Relaxed crystal structures

Y4CoSn8 (Pmm2), relaxed in r2SCAN:
{"group": "Pmm2", "cell": {"a": 4.373, "b": 4.412, "c": 16.824}, "sites": [["Y", "1a", 0, 0, 0], ["Y", "1b", 0, 0.5, 0.4954], ["Y", "1c", 0.5, 0, 0.2004], ["Y", "1d", 0.5, 0.5, 0.7053], ["Co", "1a", 0, 0, 0.7913], ["Sn", "1a", 0, 0, 0.3486], ["Sn", "1a", 0, 0, 0.646], ["Sn", "1b", 0, 0.5, 0.1619], ["Sn", "1b", 0, 0.5, 0.8607], ["Sn", "1c", 0.5, 0, 0.5302], ["Sn", "1c", 0.5, 0, 0.8608], ["Sn", "1d", 0.5, 0.5, 0.0416], ["Sn", "1d", 0.5, 0.5, 0.346]]}

PdSn4 (Ccce), relaxed in PBEsol:
{"group": "Ccce", "origin": 2, "cell": {"a": 6.434, "b": 11.437, "c": 6.401}, "sites": [["Pd", "4a", 0, 0.25, 0.25], ["Sn", "16i", 0.1682, 0.1242, 0.5803]]}

Sr3RhSn3 (Imm2), relaxed in r2SCAN:
{"group": "Imm2", "cell": {"a": 4.969, "b": 4.619, "c": 19.508}, "sites": [["Sr", "2a", 0, 0, 0], ["Sr", "2b", 0, 0.5, 0.1718], ["Sr", "2b", 0, 0.5, 0.8147], ["Rh", "2a", 0, 0, 0.5756], ["Sn", "2a", 0, 0, 0.4442], ["Sn", "2b", 0, 0.5, 0.6332], ["Sn", "2b", 0, 0.5, 0.3513]]}
